Relaxed structures from a DFT study of the bcc W(110) / Pd3Si-terminated Fe2P-type Pd2Si(0001) junction

They can include metastable forms and reference structures, such as a clean host or a free molecule. Learned potentials proposed many of the starting structures, and made any amorphous part.

The stack (Pd86Si41W105), relaxed in r2SCAN under constraints:
232
Lattice="12.9565 0 0 6.2363 11.3535 0 0 0 36" pbc="T T F"
W 9.095 0.27 6.5
W 1.371 0.811 6.5
W 6.604 1.352 6.5
W 11.836 1.892 6.5
W 4.113 2.433 6.5
W 9.345 2.974 6.5
W 14.578 3.514 6.5
W 6.855 4.055 6.5
W 12.087 4.595 6.5
W 4.364 5.136 6.5
W 9.596 5.677 6.5
W 14.829 6.217 6.5
W 7.105 6.758 6.5
W 12.338 7.299 6.5
W 4.614 7.839 6.5
W 9.847 8.38 6.5
W 15.08 8.921 6.5
W 7.356 9.461 6.5
W 12.589 10.002 6.5
W 17.822 10.543 6.5
W 10.098 11.083 6.5
W 0 0 8.755
W 5.233 0.541 8.755
W 10.466 1.081 8.755
W 2.742 1.622 8.755
W 7.975 2.163 8.755
W 13.207 2.703 8.755
W 5.484 3.244 8.755
W 10.716 3.785 8.755
W 2.993 4.325 8.755
W 8.225 4.866 8.755
W 13.458 5.406 8.755
W 5.734 5.947 8.755
W 10.967 6.488 8.755
W 16.2 7.028 8.755
W 8.476 7.569 8.755
W 13.709 8.11 8.755
W 5.985 8.65 8.755
W 11.218 9.191 8.755
W 16.451 9.732 8.755
W 8.727 10.272 8.755
W 13.96 10.813 8.755
W 9.099 0.268 11.027
W 1.366 0.807 11.015
W 6.613 1.345 11.013
W 11.837 1.885 11.028
W 4.111 2.426 10.996
W 9.35 2.966 11.019
W 14.575 3.512 11
W 6.858 4.048 11.002
W 12.085 4.59 11.012
W 4.365 5.141 11.002
W 9.598 5.672 11.006
W 14.827 6.225 11.008
W 7.105 6.763 11.01
W 12.34 7.301 11.005
W 4.612 7.852 11.014
W 9.844 8.381 11.009
W 15.081 8.929 11.025
W 7.348 9.47 11.018
W 12.592 10.001 11.019
W 17.822 10.546 11.03
W 10.099 11.081 11.005
W 2.754 1.622 13.24
W 5.485 3.23 13.233
W 2.992 4.34 13.211
W 8.219 4.852 13.248
W 13.452 5.407 13.245
W 5.73 5.965 13.234
W 10.959 6.478 13.243
W 8.465 7.578 13.233
W 11.219 9.191 13.244
W 0.01 0.004 13.321
W 5.243 0.533 13.251
W 10.469 1.075 13.303
W 7.98 2.135 13.286
W 13.206 2.701 13.259
W 10.715 3.77 13.274
W 16.196 7.048 13.265
W 13.711 8.111 13.274
W 5.984 8.675 13.292
W 16.449 9.743 13.313
W 8.729 10.277 13.27
W 13.962 10.812 13.299
W 4.115 2.469 15.429
W 14.607 3.534 15.416
W 6.797 4.005 15.392
W 4.361 5.141 15.425
W 9.551 5.672 15.442
W 12.333 7.3 15.446
W 1.454 0.865 15.53
W 11.878 1.901 15.524
W 9.378 2.94 15.538
W 12.073 4.561 15.535
W 14.855 6.233 15.493
W 7.082 6.798 15.459
W 4.621 7.834 15.517
W 9.792 8.379 15.457
W 12.578 9.976 15.501
W 10.15 11.101 15.499
W 9.055 0.277 15.587
W 6.543 1.319 15.572
W 15.066 8.921 15.592
W 7.38 9.466 15.554
W 17.833 10.556 15.6
Si 8.009 4.89 17.341
Si 10.95 6.502 17.399
Si 13.585 5.244 17.475
Pd 5.775 5.716 17.519
Pd 3.098 4.138 17.585
Si 16.311 9.972 17.648
Si 8.957 10.643 17.628
Pd 10.57 1.193 17.691
Pd 7.705 2.467 17.724
Pd 13.3 2.781 17.653
Pd 8.594 7.316 17.727
Pd 11.106 9.013 17.67
Pd 6.594 11.329 17.735
Pd 4.45 1.435 17.832
Pd 10.274 4.173 17.819
Pd 16.271 7.195 17.81
Pd 13.617 7.713 17.777
Pd 5.849 8.707 17.768
Pd 13.67 10.812 17.765
Pd 5.508 3.61 19.388
Si 6.384 1.316 19.473
Pd 2.29 0.902 19.557
Pd 11.843 6.591 19.61
Pd 8.559 9.301 19.627
Si 12.824 1.327 19.741
Si 3.144 3.126 19.73
Pd 8.11 5.031 19.679
Pd 14.488 5.134 19.657
Si 12.722 8.948 19.729
Pd 15.155 9.203 19.653
Pd 17.591 10.663 19.66
Pd 11.179 10.797 19.682
Pd 8.747 0.85 19.806
Pd 11.951 3.565 19.852
Pd 5.348 6.658 19.899
Si 9.601 3.063 19.958
Si 9.516 7.032 19.995
Si 6.223 8.874 20.12
Si 15.983 6.943 20.181
Pd 4.47 1.671 21.298
Si 6.273 4.952 21.308
Pd 7.477 2.776 21.36
Pd 14.192 2.858 21.406
Pd 3.75 4.829 21.368
Si 12.782 5.129 21.413
Pd 7.6 7.269 21.447
Pd 13.912 7.367 21.416
Pd 10.812 8.59 21.415
Si 15.891 10.728 21.437
Si 9.437 10.84 21.352
Pd 6.876 10.869 21.414
Pd 10.95 1.538 21.458
Pd 10.246 5.105 21.453
Pd 13.348 10.579 21.469
Pd 17.198 8.564 21.584
Pd 2.323 0.926 23.15
Pd 8.752 0.924 23.133
Pd 11.965 3.586 23.126
Pd 7.999 5.051 23.116
Pd 14.501 5.116 23.129
Pd 5.414 6.539 23.098
Pd 8.594 9.287 23.111
Pd 11.111 10.806 23.14
Si 6.374 1.318 23.173
Si 12.885 1.328 23.209
Si 3.094 3.193 23.237
Si 9.567 3.19 23.194
Pd 5.472 3.576 23.174
Pd 11.875 6.608 23.181
Si 9.486 6.989 23.234
Pd 15.065 9.247 23.206
Pd 17.633 10.767 23.2
Si 15.994 6.985 23.292
Si 6.223 8.857 23.253
Si 12.668 8.904 23.25
Pd 4.441 1.623 24.889
Pd 10.919 1.623 24.889
Pd 7.62 2.858 24.889
Pd 14.099 2.858 24.889
Pd 3.755 5.05 24.889
Pd 10.233 5.05 24.889
Si 6.294 5.099 24.889
Si 12.772 5.099 24.889
Pd 7.559 7.3 24.889
Pd 14.037 7.3 24.889
Pd 10.738 8.535 24.889
Pd 17.217 8.535 24.889
Pd 6.873 10.726 24.889
Pd 13.351 10.726 24.889
Si 9.412 10.776 24.889
Si 15.89 10.776 24.889
Pd 2.285 0.928 26.62
Pd 8.763 0.928 26.62
Si 6.378 1.321 26.62
Si 12.857 1.321 26.62
Si 3.088 3.206 26.62
Si 9.566 3.206 26.62
Pd 5.471 3.586 26.62
Pd 11.95 3.586 26.62
Pd 8.016 5.092 26.62
Pd 14.494 5.092 26.62
Pd 5.403 6.604 26.62
Pd 11.881 6.604 26.62
Si 9.497 6.997 26.62
Si 15.975 6.997 26.62
Si 6.206 8.883 26.62
Si 12.684 8.883 26.62
Pd 8.589 9.263 26.62
Pd 15.068 9.263 26.62
Pd 11.134 10.768 26.62
Pd 17.612 10.768 26.62
Pd 4.441 1.623 28.351
Pd 10.919 1.623 28.351
Pd 7.62 2.858 28.351
Pd 14.099 2.858 28.351
Pd 3.755 5.05 28.351
Pd 10.233 5.05 28.351
Si 6.294 5.099 28.351
Si 12.772 5.099 28.351
Pd 7.559 7.3 28.351
Pd 14.037 7.3 28.351
Pd 10.738 8.535 28.351
Pd 17.217 8.535 28.351
Pd 6.873 10.726 28.351
Pd 13.351 10.726 28.351
Si 9.412 10.776 28.351
Si 15.89 10.776 28.351

The stack (Pd88Si42W104), relaxed in r2SCAN under constraints:
234
Lattice="12.9565 0 0 6.2363 11.3535 0 0 0 36" pbc="T T F"
W 9.095 0.27 6.5
W 1.371 0.811 6.5
W 6.604 1.352 6.5
W 11.836 1.892 6.5
W 4.113 2.433 6.5
W 9.345 2.974 6.5
W 14.578 3.514 6.5
W 6.855 4.055 6.5
W 12.087 4.595 6.5
W 4.364 5.136 6.5
W 9.596 5.677 6.5
W 14.829 6.217 6.5
W 7.105 6.758 6.5
W 12.338 7.299 6.5
W 4.614 7.839 6.5
W 9.847 8.38 6.5
W 15.08 8.921 6.5
W 7.356 9.461 6.5
W 12.589 10.002 6.5
W 17.822 10.543 6.5
W 10.098 11.083 6.5
W 0 0 8.755
W 5.233 0.541 8.755
W 10.466 1.081 8.755
W 2.742 1.622 8.755
W 7.975 2.163 8.755
W 13.207 2.703 8.755
W 5.484 3.244 8.755
W 10.716 3.785 8.755
W 2.993 4.325 8.755
W 8.225 4.866 8.755
W 13.458 5.406 8.755
W 5.734 5.947 8.755
W 10.967 6.488 8.755
W 16.2 7.028 8.755
W 8.476 7.569 8.755
W 13.709 8.11 8.755
W 5.985 8.65 8.755
W 11.218 9.191 8.755
W 16.451 9.732 8.755
W 8.727 10.272 8.755
W 13.96 10.813 8.755
W 9.098 0.262 11.013
W 1.364 0.808 10.994
W 6.607 1.348 11.007
W 11.832 1.887 11.01
W 4.107 2.439 11.005
W 9.339 2.969 11.016
W 14.574 3.524 11.008
W 6.85 4.061 11.008
W 12.089 4.599 11.001
W 4.36 5.142 11.028
W 9.593 5.676 11.007
W 14.828 6.227 11.016
W 7.095 6.761 11.015
W 12.341 7.299 11.008
W 4.605 7.838 11.02
W 9.848 8.379 11.001
W 15.078 8.923 11.035
W 7.348 9.455 11.006
W 12.595 9.998 11.01
W 17.818 10.534 11.018
W 10.103 11.083 11.003
W 2.74 1.624 13.21
W 13.212 2.701 13.241
W 10.73 3.789 13.238
W 8.218 4.871 13.239
W 10.967 6.5 13.241
W 11.228 9.197 13.236
W 8.719 10.261 13.222
W 5.249 0.541 13.262
W 10.478 1.08 13.259
W 7.971 2.149 13.257
W 5.491 3.222 13.255
W 2.977 4.353 13.262
W 13.464 5.439 13.272
W 5.711 5.957 13.279
W 16.184 7.036 13.347
W 8.466 7.558 13.253
W 13.71 8.117 13.286
W 5.957 8.637 13.29
W 16.45 9.725 13.286
W 13.956 10.834 13.302
W 19.184 11.348 13.252
W 1.393 0.792 15.433
W 4.061 2.368 15.374
W 9.362 2.996 15.407
W 14.596 3.526 15.436
W 6.905 4.066 15.438
W 12.135 4.653 15.409
W 9.886 8.394 15.442
W 7.291 9.42 15.444
W 10.071 11.064 15.419
W 9.149 0.292 15.486
W 4.336 5.087 15.537
W 9.576 5.697 15.495
W 7.074 6.719 15.508
W 12.325 7.367 15.501
W 12.552 10.034 15.507
W 17.779 10.532 15.514
W 11.855 1.848 15.551
W 15.016 8.974 15.592
W 14.807 6.244 15.68
W 4.531 7.8 15.652
Pd 5.566 1.039 17.136
Si 7.66 2.088 17.061
Si 5.389 3.422 17.408
Si 11.054 3.635 17.379
Si 8.684 9.859 17.418
Si 13.587 2.291 17.481
Pd 8.687 7.412 17.571
Pd 11.161 6.117 17.669
Pd 14.014 10.936 17.67
Pd 6.389 11.229 17.682
Pd 9.913 1.575 17.826
Pd 3.002 3.45 17.798
Pd 6.285 5.61 17.801
Pd 6.126 8.44 17.766
Pd 11.06 9.833 17.765
Pd 8.747 4.347 17.884
Pd 13.509 4.698 17.898
Si 15.552 8.039 17.917
Pd 13.184 8.066 17.906
Pd 2.857 0.762 17.975
Pd 3.649 6.015 17.973
Pd 16.725 10.125 17.954
Pd 7.645 2.229 19.586
Pd 5.035 3.813 19.739
Pd 11.379 3.852 19.733
Pd 10.67 7.943 19.714
Pd 8.126 9.585 19.718
Pd 5.06 0.719 19.799
Pd 11.599 0.831 19.797
Pd 14.153 2.295 19.795
Pd 14.633 6.518 19.85
Si 5.674 9.91 19.784
Si 9.236 0.326 19.881
Si 12.285 6.163 19.86
Pd 8.145 6.375 19.939
Pd 17.193 7.974 19.851
Pd 14.661 9.439 19.899
Si 12.292 9.794 19.866
Si 2.598 4.305 20.002
Si 5.774 6.152 20.079
Si 9.046 4.176 20.259
Si 2.728 0.429 20.374
Si 5.93 2.247 21.442
Pd 7.26 0.096 21.515
Pd 9.804 2.198 21.503
Si 12.342 2.324 21.478
Pd 13.524 4.533 21.511
Si 9.025 8.011 21.46
Pd 6.484 8.104 21.521
Pd 10.366 10.106 21.523
Pd 0.644 0.008 21.554
Pd 3.385 2.433 21.559
Pd 7.045 4.458 21.583
Pd 3.849 5.726 21.595
Pd 10.43 5.806 21.561
Pd 12.898 7.97 21.575
Si 15.494 7.97 21.586
Pd 16.812 10.181 21.595
Pd 5.053 0.804 23.237
Pd 14.069 2.3 23.231
Pd 8.173 6.486 23.212
Si 9.157 0.409 23.33
Pd 11.536 0.828 23.287
Pd 7.601 2.295 23.273
Pd 5.001 3.799 23.315
Pd 11.44 3.791 23.264
Si 12.263 6.086 23.347
Pd 14.642 6.463 23.282
Pd 10.699 7.98 23.306
Pd 17.214 7.96 23.298
Pd 8.15 9.506 23.266
Pd 14.592 9.492 23.28
Si 12.208 9.883 23.333
Si 2.677 0.43 23.373
Si 2.598 4.203 23.361
Si 9.065 4.213 23.357
Si 5.803 6.088 23.362
Si 5.732 9.885 23.352
Pd 0.724 0.071 25.01
Pd 7.202 0.071 25.01
Pd 3.337 2.263 25.01
Si 5.876 2.312 25.01
Pd 9.815 2.263 25.01
Si 12.354 2.312 25.01
Pd 7.141 4.513 25.01
Pd 13.619 4.513 25.01
Pd 3.842 5.748 25.01
Pd 10.32 5.748 25.01
Pd 6.455 7.939 25.01
Pd 12.933 7.939 25.01
Si 8.994 7.989 25.01
Si 15.472 7.989 25.01
Pd 10.259 10.19 25.01
Pd 16.737 10.19 25.01
Si 2.67 0.419 26.741
Si 9.148 0.419 26.741
Pd 5.053 0.799 26.741
Pd 11.532 0.799 26.741
Pd 7.598 2.305 26.741
Pd 14.076 2.305 26.741
Pd 4.985 3.817 26.741
Pd 11.463 3.817 26.741
Si 2.6 4.21 26.741
Si 9.079 4.21 26.741
Si 5.788 6.096 26.741
Si 12.266 6.096 26.741
Pd 8.171 6.476 26.741
Pd 14.65 6.476 26.741
Pd 10.716 7.981 26.741
Pd 17.194 7.981 26.741
Pd 8.103 9.494 26.741
Pd 14.581 9.494 26.741
Si 5.719 9.887 26.741
Si 12.197 9.887 26.741
Pd 0.724 0.071 28.473
Pd 7.202 0.071 28.473
Pd 3.337 2.263 28.473
Si 5.876 2.312 28.473
Pd 9.815 2.263 28.473
Si 12.354 2.312 28.473
Pd 7.141 4.513 28.473
Pd 13.619 4.513 28.473
Pd 3.842 5.748 28.473
Pd 10.32 5.748 28.473
Pd 6.455 7.939 28.473
Pd 12.933 7.939 28.473
Si 8.994 7.989 28.473
Si 15.472 7.989 28.473
Pd 10.259 10.19 28.473
Pd 16.737 10.19 28.473

One of the parted halves (W105), relaxed in r2SCAN with the first 42 atoms held:
105
Lattice="12.9565 0 0 6.2363 11.3535 0 0 0 36" pbc="T T F"
W 9.095 0.27 6.5
W 1.371 0.811 6.5
W 6.604 1.352 6.5
W 11.836 1.892 6.5
W 4.113 2.433 6.5
W 9.345 2.974 6.5
W 14.578 3.514 6.5
W 6.855 4.055 6.5
W 12.087 4.595 6.5
W 4.364 5.136 6.5
W 9.596 5.677 6.5
W 14.829 6.217 6.5
W 7.105 6.758 6.5
W 12.338 7.299 6.5
W 4.614 7.839 6.5
W 9.847 8.38 6.5
W 15.08 8.921 6.5
W 7.356 9.461 6.5
W 12.589 10.002 6.5
W 17.822 10.543 6.5
W 10.098 11.083 6.5
W 0 0 8.755
W 5.233 0.541 8.755
W 10.466 1.081 8.755
W 2.742 1.622 8.755
W 7.975 2.163 8.755
W 13.207 2.703 8.755
W 5.484 3.244 8.755
W 10.716 3.785 8.755
W 2.993 4.325 8.755
W 8.225 4.866 8.755
W 13.458 5.406 8.755
W 5.734 5.947 8.755
W 10.967 6.488 8.755
W 16.2 7.028 8.755
W 8.476 7.569 8.755
W 13.709 8.11 8.755
W 5.985 8.65 8.755
W 11.218 9.191 8.755
W 16.451 9.732 8.755
W 8.727 10.272 8.755
W 13.96 10.813 8.755
W 9.095 0.27 11.011
W 1.371 0.811 11.011
W 6.604 1.352 11.011
W 11.837 1.892 11.011
W 4.113 2.433 11.011
W 9.346 2.974 11.011
W 14.579 3.514 11.011
W 6.855 4.055 11.011
W 12.088 4.595 11.011
W 4.364 5.136 11.011
W 9.597 5.677 11.011
W 14.829 6.217 11.011
W 7.106 6.758 11.011
W 12.338 7.299 11.011
W 4.615 7.839 11.011
W 9.848 8.38 11.011
W 15.08 8.921 11.011
W 7.357 9.461 11.011
W 12.589 10.002 11.011
W 17.822 10.542 11.011
W 10.098 11.083 11.011
W 0 0 13.269
W 5.233 0.54 13.268
W 10.466 1.081 13.269
W 2.742 1.621 13.268
W 7.975 2.162 13.268
W 13.208 2.703 13.268
W 5.484 3.244 13.268
W 10.717 3.784 13.269
W 2.993 4.325 13.268
W 8.226 4.866 13.269
W 13.459 5.406 13.268
W 5.735 5.947 13.268
W 10.968 6.487 13.269
W 16.201 7.028 13.268
W 8.477 7.569 13.269
W 13.71 8.109 13.268
W 5.986 8.65 13.269
W 11.219 9.191 13.269
W 16.452 9.731 13.268
W 8.728 10.272 13.269
W 13.961 10.813 13.268
W 9.095 0.269 15.45
W 1.372 0.811 15.45
W 6.604 1.351 15.449
W 11.837 1.892 15.45
W 4.114 2.433 15.449
W 9.346 2.973 15.45
W 14.579 3.514 15.45
W 6.855 4.055 15.45
W 12.088 4.596 15.45
W 4.364 5.136 15.45
W 9.597 5.676 15.45
W 14.83 6.217 15.449
W 7.106 6.758 15.45
W 12.339 7.299 15.45
W 4.615 7.839 15.45
W 9.848 8.379 15.45
W 15.081 8.92 15.45
W 7.357 9.461 15.45
W 12.591 10.001 15.449
W 17.822 10.543 15.45
W 10.1 11.083 15.449

One of the parted halves (Pd84Si40), relaxed in r2SCAN with the first 52 atoms held:
124
Lattice="12.9565 0 0 6.2363 11.3535 0 0 0 36" pbc="T T F"
Pd 0.656 0.035 25.082
Pd 7.135 0.035 25.082
Pd 3.269 2.226 25.082
Pd 9.747 2.226 25.082
Si 5.808 2.275 25.082
Si 12.286 2.275 25.082
Pd 7.073 4.477 25.082
Pd 13.552 4.477 25.082
Pd 3.774 5.711 25.082
Pd 10.253 5.711 25.082
Pd 6.387 7.903 25.082
Pd 12.866 7.903 25.082
Si 8.926 7.952 25.082
Si 15.404 7.952 25.082
Pd 10.191 10.153 25.082
Pd 16.67 10.153 25.082
Si 2.602 0.383 26.813
Si 9.08 0.383 26.813
Pd 4.986 0.763 26.813
Pd 11.464 0.763 26.813
Pd 7.53 2.268 26.813
Pd 14.008 2.268 26.813
Pd 4.917 3.781 26.813
Pd 11.395 3.781 26.813
Si 2.533 4.174 26.813
Si 9.011 4.174 26.813
Si 5.72 6.059 26.813
Si 12.198 6.059 26.813
Pd 8.104 6.44 26.813
Pd 14.582 6.44 26.813
Pd 10.648 7.945 26.813
Pd 17.127 7.945 26.813
Pd 8.035 9.458 26.813
Pd 14.513 9.458 26.813
Si 5.651 9.851 26.813
Si 12.129 9.851 26.813
Pd 0.656 0.035 28.544
Pd 7.135 0.035 28.544
Pd 3.269 2.226 28.544
Pd 9.747 2.226 28.544
Si 5.808 2.275 28.544
Si 12.286 2.275 28.544
Pd 7.073 4.477 28.544
Pd 13.552 4.477 28.544
Pd 3.774 5.711 28.544
Pd 10.253 5.711 28.544
Pd 6.387 7.903 28.544
Pd 12.866 7.903 28.544
Si 8.926 7.952 28.544
Si 15.404 7.952 28.544
Pd 10.191 10.153 28.544
Pd 16.67 10.153 28.544
Pd 0.45 0.057 18.234
Pd 6.929 0.057 18.236
Si 5.804 2.271 18.206
Si 12.282 2.272 18.207
Pd 3.359 2.422 18.234
Pd 9.837 2.422 18.238
Pd 7.115 4.344 18.245
Pd 13.593 4.344 18.243
Pd 3.57 5.734 18.236
Pd 10.047 5.733 18.237
Si 8.922 7.947 18.207
Si 15.4 7.948 18.207
Pd 6.477 8.096 18.236
Pd 12.955 8.098 18.237
Pd 10.234 10.02 18.242
Pd 16.709 10.022 18.243
Si 2.591 0.386 19.317
Si 9.068 0.387 19.325
Si 5.708 6.063 19.326
Si 12.187 6.063 19.324
Si 2.526 4.171 19.802
Si 9.004 4.172 19.805
Si 5.643 9.85 19.801
Si 12.122 9.849 19.802
Pd 4.858 0.784 19.908
Pd 11.337 0.784 19.908
Pd 7.567 2.171 19.897
Pd 14.047 2.169 19.895
Pd 4.974 3.874 19.909
Pd 11.454 3.876 19.91
Pd 7.977 6.461 19.91
Pd 14.456 6.46 19.91
Pd 10.686 7.848 19.896
Pd 17.164 7.849 19.895
Pd 8.092 9.553 19.908
Pd 14.57 9.552 19.91
Si 5.805 2.278 21.606
Si 12.284 2.278 21.606
Pd 7.217 4.391 21.643
Pd 13.7 4.389 21.643
Pd 3.629 5.64 21.647
Pd 10.105 5.64 21.647
Si 8.923 7.956 21.606
Si 15.402 7.955 21.606
Pd 10.336 10.068 21.643
Pd 16.815 10.068 21.643
Pd 6.743 11.314 21.647
Pd 13.222 11.315 21.647
Pd 3.265 2.425 21.655
Pd 9.744 2.423 21.654
Pd 6.384 8.1 21.654
Pd 12.862 8.1 21.654
Si 2.592 0.395 23.142
Si 9.071 0.395 23.143
Si 5.711 6.073 23.145
Si 12.189 6.073 23.144
Pd 4.935 0.789 23.352
Pd 11.414 0.789 23.352
Pd 7.521 2.22 23.36
Pd 14 2.219 23.36
Pd 4.966 3.812 23.359
Pd 11.444 3.812 23.358
Si 2.537 4.169 23.406
Si 9.014 4.169 23.405
Pd 8.054 6.466 23.352
Pd 14.532 6.465 23.352
Pd 10.639 7.897 23.36
Pd 17.118 7.897 23.36
Pd 8.083 9.489 23.359
Pd 14.562 9.489 23.358
Si 5.654 9.846 23.406
Si 12.132 9.846 23.406
